Relaxed crystal structures

Sr2WO5 (Pna21), relaxed in r2SCAN+U:
{"group": "Pna2_1", "cell": {"a": 7.259, "b": 10.918, "c": 5.56}, "sites": [["W", "4a", 0.1871, 0.064, 0.262], ["Sr", "4a", 0.1848, 0.4148, 0.2651], ["Sr", "4a", 0.4815, 0.7192, 0.2617], ["O", "4a", 0.9817, 0.0051, 0.0175], ["O", "4a", 0.321, 0.1163, -0.0014], ["O", "4a", 0.3544, 0.1018, 0.4923], ["O", "4a", 0.0422, 0.2044, 0.2774], ["O", "4a", 0.2697, 0.895, 0.2283]]}

Sr2WO5 (P212121), relaxed in r2SCAN+U:
{"group": "P2_12_12_1", "cell": {"a": 7.312, "b": 10.94, "c": 5.528}, "sites": [["W", "4a", 0.4326, 0.0645, 0.0078], ["Sr", "4a", 0.4283, 0.4158, -0.002], ["Sr", "4a", 0.7372, 0.7212, -0.0106], ["O", "4a", 0.221, 0.0024, 0.7964], ["O", "4a", 0.5522, 0.1145, 0.7341], ["O", "4a", 0.6115, 0.1045, 0.2261], ["O", "4a", 0.2928, 0.2054, 0.046], ["O", "4a", 0.5208, 0.8964, 0.9889]]}

SrW2O6 (P1), relaxed in r2SCAN+U:
{"group": "P1", "cell": {"a": 5.621, "b": 7.587, "c": 11.101, "alpha": 89.95, "beta": 89.74, "gamma": 89.85}, "sites": [["Sr", "1a", 0, 0, 0], ["Sr", "1a", 0.0827, 0.4998, 0.0962], ["Sr", "1a", 0.4947, 0.4989, 0.5941], ["Sr", "1a", 0.5797, 0.9995, 0.4997], ["W", "1a", 0.0873, 0.7461, 0.4099], ["W", "1a", 0.0961, 0.2498, 0.4054], ["W", "1a", 0.4857, 0.7503, 0.9111], ["W", "1a", 0.4938, 0.2534, 0.9091], ["W", "1a", 0.5879, 0.2462, 0.1826], ["W", "1a", 0.5976, 0.7503, 0.1878], ["W", "1a", 0.9817, 0.7525, 0.689], ["W", "1a", 0.9844, 0.2493, 0.6864], ["O", "1a", 0.0231, 0.9925, 0.4033], ["O", "1a", 0.06, 0.5051, 0.6886], ["O", "1a", 0.1748, 0.5048, 0.4184], ["O", "1a", 0.1753, 0.7934, 0.8177], ["O", "1a", 0.1875, 0.2073, 0.8135], ["O", "1a", 0.2522, 0.7836, 0.5703], ["O", "1a", 0.2562, 0.2155, 0.5616], ["O", "1a", 0.3148, 0.2133, 0.0689], ["O", "1a", 0.3193, 0.7828, 0.0665], ["O", "1a", 0.3964, 0.7911, 0.3167], ["O", "1a", 0.3985, 0.2038, 0.3291], ["O", "1a", 0.4089, 0.4943, 0.9193], ["O", "1a", 0.5256, 0.4926, 0.1895], ["O", "1a", 0.558, 0.0052, 0.9026], ["O", "1a", 0.6768, 0.0055, 0.1734], ["O", "1a", 0.6823, 0.2939, 0.7628], ["O", "1a", 0.6866, 0.7041, 0.7616], ["O", "1a", 0.7612, 0.7169, 0.0319], ["O", "1a", 0.7675, 0.2853, 0.0232], ["O", "1a", 0.8181, 0.7141, 0.527], ["O", "1a", 0.8236, 0.2818, 0.5304], ["O", "1a", 0.8939, 0.2902, 0.2783], ["O", "1a", 0.8978, 0.7039, 0.2646], ["O", "1a", 0.9008, 0.9943, 0.6744]]}

SrW2O7 (P21/c), relaxed in r2SCAN:
{"group": "P2_1/c", "cell": {"a": 5.492, "b": 10.701, "c": 8.757, "beta": 91.94}, "sites": [["Sr", "4e", 0.2194, 0.1659, 0.0552], ["W", "4e", 0.8109, 0.0524, 0.3802], ["W", "4e", 0.3161, 0.865, 0.2204], ["O", "4e", 0.1596, 0.0911, 0.5141], ["O", "4e", 0.0395, 0.9994, 0.2399], ["O", "4e", 0.7004, 0.1403, 0.5532], ["O", "4e", 0.5314, 0.0292, 0.2749], ["O", "4e", 0.8882, 0.2278, 0.2975], ["O", "4e", 0.6013, 0.788, 0.2155], ["O", "4e", 0.2961, 0.9192, 0.0279]]}

Sr2W2O7 (C2/c), relaxed in r2SCAN+U:
{"group": "C2/c", "cell": {"a": 12.776, "b": 7.61, "c": 7.525, "beta": 125.52}, "sites": [["Sr", "4a", 0, 0, 0], ["Sr", "4c", 0.25, 0.25, 0], ["W", "4b", 0, 0.5, 0], ["W", "4d", 0.25, 0.25, 0.5], ["O", "4e", 0, 0.5902, 0.25], ["O", "8f", 0.1306, 0.3293, 0.184], ["O", "8f", 0.1337, 0.3148, 0.5903], ["O", "8f", 0.1572, 0.0355, 0.4036]]}

SrW2O6 (Pbcn), relaxed in r2SCAN+U:
{"group": "Pbcn", "cell": {"a": 15.35, "b": 5.742, "c": 5.359}, "sites": [["Sr", "4c", 0, 0.2357, 0.75], ["W", "8d", 0.1701, 0.331, 0.3354], ["O", "8d", 0.0959, 0.1052, 0.3969], ["O", "8d", 0.1059, 0.4289, 0.0229], ["O", "8d", 0.2601, 0.13, 0.1533]]}

Sr3WO6 (P21/c), relaxed in r2SCAN+U:
{"group": "P2_1/c", "cell": {"a": 10.165, "b": 6.001, "c": 9.976, "beta": 109.72}, "sites": [["W", "2a", 0, 0, 0], ["W", "2d", 0.5, 0, 0.5], ["Sr", "4e", 0.1998, 0.9487, 0.7369], ["Sr", "4e", 0.3938, -0.0228, 0.1314], ["Sr", "4e", 0.1677, 0.4382, 0.8884], ["O", "4e", 0.1486, 0.2035, 0.0998], ["O", "4e", 0.1428, 0.7874, 0.0043], ["O", "4e", 0.003, 0.1229, 0.8206], ["O", "4e", 0.639, 0.1685, 0.6406], ["O", "4e", 0.6063, 0.7262, 0.5755], ["O", "4e", 0.5991, 0.0345, 0.369]]}

Sr3WO6 (R-3c), relaxed in r2SCAN:
{"group": "R-3c", "cell": {"a": 9.571, "c": 11.742}, "sites": [["Sr", "18e", 0.3401, 0, 0.25], ["W", "6b", 0, 0, 0], ["O", "36f", 0.1786, 0.0248, 0.0917]]}

Sr9W4O21 (R-3c), relaxed in r2SCAN:
{"group": "R-3c", "cell": {"a": 9.79, "c": 36.138}, "sites": [["Sr", "18e", 0.6791, 0, 0.25], ["Sr", "36f", 0.3271, -0.0371, 0.1958], ["W", "12c", 0, 0, 0.0675], ["W", "12c", 0, 0, 0.2088], ["O", "36f", 0.1582, 0.9853, 0.0355], ["O", "36f", 0.8454, 0.0178, 0.0946], ["O", "36f", 0.8354, 0.0053, 0.1875], ["O", "18e", 0.148, 0, 0.25]]}

Sr3WO6 (Pnma), relaxed in r2SCAN+U:
{"group": "Pnma", "cell": {"a": 9.947, "b": 19.185, "c": 5.99}, "sites": [["W", "4a", 0, 0, 0], ["W", "4c", 0.6739, 0.25, -0.0075], ["Sr", "8d", 0.3412, 0.1534, 0.9447], ["Sr", "8d", 0.6677, 0.0522, 0.9754], ["Sr", "8d", 0.5032, 0.1638, 0.4342], ["O", "8d", 0.7223, 0.1769, 0.2019], ["O", "8d", 0.6254, 0.1777, 0.7865], ["O", "4c", 0.4926, 0.25, 0.1183], ["O", "4c", 0.8531, 0.25, 0.8654], ["O", "8d", 0.0932, 0.9305, 0.1686], ["O", "8d", 0.0394, 0.9474, 0.7255], ["O", "8d", 0.8351, 0.95, 0.0331]]}

Sr3WO6 (C2/c), relaxed in r2SCAN+U:
{"group": "C2/c", "cell": {"a": 19.342, "b": 6.007, "c": 10.003, "beta": 99.88}, "sites": [["W", "4c", 0.25, 0.25, 0], ["W", "4e", 0, 0.214, 0.25], ["Sr", "8f", 0.1691, 0.1985, 0.3123], ["Sr", "8f", 0.3536, 0.1958, 0.3574], ["Sr", "8f", 0.0554, 0.7732, 0.4433], ["O", "8f", 0.2503, 0.3768, 0.1789], ["O", "8f", 0.3294, 0.0612, 0.0689], ["O", "8f", 0.184, 0.0253, 0.0314], ["O", "8f", 0.0619, 0.4162, 0.1855], ["O", "8f", 0.0514, 0.2113, 0.4319], ["O", "8f", 0.0624, 0.9679, 0.2156]]}
